Relaxed point defects in ZnBe4Se5 (P21)

Each is one defect in a periodic cell, named by the atoms that it adds and removes. Nearby atoms may have rearranged, and its site needn't be the most stable one. Unless it was free, the lattice is the bulk crystal's, which may come from another functional.

Li in place of one Be atom (Be63LiSe80Zn16, charge -1), relaxed in r2SCAN+rVV10:
160
Lattice="-9.6175 0 -9.2604 3.2021 -12.151 -9.2579 -3.2021 -12.151 9.2579" pbc="T T T"
Se -5.332 -12.982 -16.518
Be -6.446 -12.152 -14.777
Se -6.569 -9.928 -14.805
Zn -5.346 -15.189 -12.957
Be -3.172 -12.142 -13.001
Se -5.322 -12.771 -12.949
Be -7.473 -9.12 -12.941
Se -7.483 -6.853 -12.948
Se -3.138 -9.919 -12.846
Se -8.479 -12.958 -11.239
Se -2.068 -12.948 -11.246
Be -6.408 -18.275 -11.107
Be -8.514 -15.2 -11.118
Be -2.114 -15.185 -11.117
Be -6.418 -12.118 -11.133
Be -0.001 -12.125 -11.112
Se -6.394 -9.877 -11.123
Be -4.271 -9.115 -11.116
Be -6.406 -6.114 -11.118
Be -8.514 -3.041 -11.116
Se -6.456 -16.039 -10.985
Be -7.458 -21.299 -9.268
Zn -9.597 -18.221 -9.259
Se -3.225 -15.781 -9.279
Se -5.494 -12.95 -9.28
Se 0.915 -12.97 -9.259
Zn -3.208 -12.142 -9.265
Be -7.44 -9.117 -9.298
Be -1.025 -9.12 -9.268
Se -7.323 -19.046 -9.23
Zn -3.217 -18.211 -9.233
Be -5.385 -15.185 -9.227
Zn 3.199 -12.143 -9.248
Se -9.601 -9.72 -9.243
Se -3.188 -9.721 -9.247
Se -7.331 -6.883 -9.242
Se -6.486 -22.18 -7.537
Se -6.366 -9.953 -7.542
Se 0.043 -9.959 -7.51
Be -6.392 -18.155 -7.383
Se -0.029 -15.955 -7.392
Se -6.448 -15.916 -7.399
Be -8.555 -15.167 -7.412
Be -2.144 -15.174 -7.415
Be -6.414 -12.18 -7.406
Be 0 -12.186 -7.392
Be -4.305 -9.118 -7.408
Be -6.407 -6.039 -7.388
Se -6.432 -3.799 -7.401
Be -8.564 -3.055 -7.412
Se -4.354 -18.892 -7.255
Se -8.51 -12.926 -7.267
Se -2.092 -12.932 -7.265
Se -4.344 -6.878 -7.274
Se -9.683 -15.997 -5.674
Se -3.265 -15.953 -5.658
Se -9.692 -3.861 -5.668
Se -3.276 -3.843 -5.673
Zn -7.481 -21.279 -5.583
Se -7.501 -18.849 -5.573
Se -1.106 -18.848 -5.568
Be -5.346 -15.181 -5.587
Be 1.059 -15.201 -5.579
Se -5.333 -12.919 -5.582
Se 1.069 -12.937 -5.565
Se -9.767 -9.924 -5.553
Se -3.342 -9.92 -5.566
Zn -7.492 -9.112 -5.579
Se -7.506 -6.694 -5.571
Se -1.095 -6.692 -5.57
Be -5.352 -3.032 -5.579
Se -5.34 -0.779 -5.574
Be -9.639 -18.228 -5.529
Be -3.252 -18.179 -5.528
Be -9.648 -12.147 -5.515
Be -3.227 -12.145 -5.519
Zn -1.066 -9.11 -5.549
Be -9.658 -6.085 -5.521
Be -3.244 -6.068 -5.52
Se -4.274 -19.011 -3.683
Be -6.376 -18.233 -3.748
Be 0.018 -18.235 -3.745
Se -6.265 -16.002 -3.714
Se 0.146 -16.006 -3.702
Zn -8.539 -15.186 -3.703
Zn -2.122 -15.175 -3.687
Se -8.516 -12.768 -3.692
Se -2.104 -12.762 -3.688
Be -6.368 -12.148 -3.741
Be 0.039 -12.15 -3.731
Be -10.673 -9.13 -3.658
Be -4.262 -9.123 -3.69
Se -10.691 -6.861 -3.681
Se -4.281 -6.856 -3.685
Be -6.39 -6.073 -3.733
Be 0.029 -6.077 -3.74
Se 0.153 -3.856 -3.703
Se -6.27 -3.847 -3.706
Zn -2.127 -3.053 -3.69
Be -4.244 -21.295 -3.647
Se -6.332 -9.925 -3.63
Se 0.079 -9.924 -3.583
Se -7.516 -19.02 -1.994
Se -1.114 -19.021 -1.991
Se -11.671 -12.956 -1.97
Se -5.266 -12.967 -1.995
Se -7.515 -6.868 -1.992
Se -1.115 -6.865 -1.997
Be -3.206 -18.262 -1.864
Be -5.309 -15.196 -1.868
Be -9.606 -12.117 -1.86
Be -3.211 -12.118 -1.875
Se -9.584 -9.879 -1.852
Se -3.151 -9.879 -1.89
Be -7.444 -9.127 -1.872
Be -1.055 -9.11 -1.855
Se -3.19 -22.038 -1.819
Be -1.08 -21.269 -1.844
Be -3.213 -6.111 -1.849
Se -9.658 -16.039 -1.735
Se -3.249 -16.031 -1.728
Se -3.257 -3.884 -1.726
Se -6.313 -9.74 -0.109
Be -4.22 -9.134 -0.077
Se -0.008 -21.876 0.007
Se -4.118 -19.034 0.022
Zn -6.399 -18.213 0.003
Se -6.425 -15.792 -0.013
Se -0.018 -15.795 -0.013
Be -8.588 -15.184 0.024
Be -2.179 -15.192 0.032
Se -8.685 -12.959 -0.011
Se -2.295 -12.958 -0.015
Zn -6.399 -12.112 -0.012
Zn -0.015 -12.139 -0.006
Se -4.129 -6.889 0.013
Zn -0.004 -6.074 0.005
Se -0.023 -3.656 -0.02
Be -2.185 -3.05 0.037
Se -3.174 -9.953 1.729
Be -5.341 -15.166 1.85
Li -7.505 -9.112 1.848
Be -1.098 -21.275 1.864
Be -3.192 -18.191 1.871
Se -3.224 -15.948 1.864
Be -9.658 -12.195 1.856
Be -3.218 -12.177 1.864
Be -1.118 -9.128 1.863
Be -3.214 -6.053 1.87
Se -1.133 -19.033 1.982
Se -5.307 -12.929 2.004
Se -1.146 -6.887 1.987
Be -2.136 -15.191 3.679
Se -2.134 -12.928 3.692
Zn -4.306 -9.129 3.717
Be -6.422 -12.144 3.79
Se -6.52 -9.973 3.823
Be -3.162 -12.148 5.542
Se -5.295 -12.797 5.604
Se -3.124 -9.924 5.685

Li in place of one Be atom (Be63LiSe80Zn16, atomic moments summing to 0.7 μB), relaxed in r2SCAN+rVV10:
160
Lattice="-9.6175 0 -9.2604 3.2021 -12.151 -9.2579 -3.2021 -12.151 9.2579" pbc="T T T"
Se -5.342 -12.977 -16.513
Be -6.453 -12.146 -14.768
Se -6.568 -9.922 -14.807
Zn -5.35 -15.184 -12.957
Be -3.178 -12.139 -12.995
Se -5.324 -12.768 -12.945
Be -7.473 -9.112 -12.934
Se -7.482 -6.852 -12.948
Se -3.14 -9.914 -12.848
Se -8.483 -12.952 -11.236
Se -2.078 -12.945 -11.238
Be -6.41 -18.264 -11.108
Be -8.516 -15.191 -11.116
Be -2.114 -15.181 -11.116
Be -6.423 -12.112 -11.129
Be -0.014 -12.12 -11.11
Se -6.394 -9.873 -11.12
Be -4.278 -9.105 -11.112
Be -6.405 -6.109 -11.12
Be -8.515 -3.039 -11.115
Se -6.459 -16.032 -10.984
Be -7.475 -21.286 -9.263
Zn -9.601 -18.212 -9.257
Se -3.229 -15.775 -9.274
Se 0.908 -12.963 -9.26
Se -5.499 -12.945 -9.277
Zn -3.217 -12.135 -9.259
Be -7.442 -9.11 -9.292
Be -1.033 -9.112 -9.267
Se -7.328 -19.038 -9.229
Zn -3.212 -18.199 -9.234
Be -5.388 -15.178 -9.228
Zn 3.19 -12.141 -9.244
Se -9.601 -9.715 -9.242
Se -3.192 -9.717 -9.248
Se -7.33 -6.88 -9.242
Se -6.489 -22.182 -7.544
Se -6.366 -9.95 -7.536
Se 0.039 -9.955 -7.513
Be -6.388 -18.145 -7.39
Se -6.449 -15.911 -7.397
Se -0.03 -15.949 -7.39
Be -8.556 -15.161 -7.412
Be -2.142 -15.166 -7.413
Be -6.418 -12.174 -7.399
Be -0.009 -12.179 -7.388
Be -4.309 -9.111 -7.403
Be -6.404 -6.035 -7.389
Se -6.436 -3.798 -7.399
Be -8.565 -3.049 -7.412
Se -4.352 -18.892 -7.257
Se -8.512 -12.922 -7.263
Se -2.099 -12.925 -7.261
Se -4.344 -6.877 -7.274
Se -9.686 -15.993 -5.674
Se -3.268 -15.947 -5.657
Se -9.695 -3.856 -5.666
Se -3.277 -3.842 -5.671
Zn -7.482 -21.268 -5.579
Se -7.5 -18.843 -5.575
Se -1.104 -18.843 -5.566
Be -5.348 -15.175 -5.584
Be 1.057 -15.193 -5.578
Se -5.338 -12.915 -5.574
Se 1.064 -12.931 -5.564
Se -3.344 -9.915 -5.561
Zn -7.493 -9.107 -5.572
Se -7.506 -6.691 -5.569
Se -1.096 -6.691 -5.568
Be -5.353 -3.031 -5.579
Se -5.346 -0.777 -5.57
Be -9.639 -18.221 -5.531
Be -3.246 -18.169 -5.532
Be -9.652 -12.142 -5.511
Be -3.235 -12.138 -5.512
Se -9.766 -9.921 -5.549
Zn -1.069 -9.105 -5.547
Be -9.656 -6.078 -5.521
Be -3.243 -6.064 -5.522
Se -4.276 -19.005 -3.687
Be -6.375 -18.223 -3.75
Be 0.02 -18.225 -3.743
Se -6.269 -15.995 -3.71
Se 0.144 -15.998 -3.699
Zn -8.544 -15.184 -3.703
Zn -2.123 -15.168 -3.688
Se -8.519 -12.766 -3.689
Se -2.107 -12.757 -3.685
Be -6.375 -12.14 -3.733
Be 0.035 -12.143 -3.726
Be -10.681 -9.119 -3.657
Be -4.265 -9.114 -3.68
Se -10.693 -6.854 -3.68
Se -4.281 -6.854 -3.684
Be -6.385 -6.065 -3.735
Be 0.032 -6.073 -3.742
Se 0.15 -3.853 -3.701
Se -6.274 -3.842 -3.704
Zn -2.127 -3.051 -3.69
Be -4.253 -21.28 -3.646
Se -6.333 -9.918 -3.62
Se 0.078 -9.919 -3.584
Se -7.516 -19.016 -1.997
Se -1.118 -19.012 -1.99
Se -11.677 -12.953 -1.966
Se -5.269 -12.965 -1.992
Se -7.516 -6.857 -1.989
Se -1.115 -6.861 -1.996
Be -3.207 -18.253 -1.866
Be -5.308 -15.195 -1.865
Be -9.614 -12.114 -1.857
Be -3.217 -12.113 -1.869
Se -3.154 -9.876 -1.882
Be -7.468 -9.105 -1.868
Be -3.211 -6.104 -1.852
Se -3.192 -22.033 -1.823
Be -1.087 -21.256 -1.841
Se -9.592 -9.875 -1.849
Be -1.057 -9.1 -1.849
Se -9.662 -16.037 -1.733
Se -3.248 -16.025 -1.728
Se -3.259 -3.88 -1.725
Se -6.31 -9.75 -0.121
Be -4.218 -9.119 -0.059
Se -0.017 -21.877 0.009
Se -4.12 -19.031 0.022
Zn -6.401 -18.211 0.001
Se -6.429 -15.79 -0.01
Se -0.021 -15.789 -0.01
Be -8.591 -15.186 0.026
Be -2.18 -15.184 0.033
Se -8.693 -12.96 -0.009
Se -2.297 -12.95 -0.013
Zn -6.41 -12.125 -0.005
Zn -0.017 -12.132 -0.002
Se -4.129 -6.882 0.017
Zn 0 -6.07 0.004
Se -0.027 -3.652 -0.017
Be -2.185 -3.043 0.036
Se -3.17 -9.95 1.734
Be -1.107 -21.265 1.869
Be -3.193 -18.186 1.87
Se -3.226 -15.945 1.864
Be -5.34 -15.166 1.851
Be -9.668 -12.198 1.862
Be -3.221 -12.174 1.868
Li -7.514 -9.105 1.855
Be -1.117 -9.118 1.867
Be -3.207 -6.043 1.871
Se -1.135 -19.027 1.984
Se -5.309 -12.929 2.01
Se -1.144 -6.882 1.986
Be -2.138 -15.189 3.679
Se -2.136 -12.926 3.694
Zn -4.3 -9.12 3.722
Be -6.431 -12.146 3.796
Se -6.512 -9.973 3.825
Be -3.166 -12.144 5.544
Se -5.297 -12.794 5.609
Se -3.127 -9.92 5.689
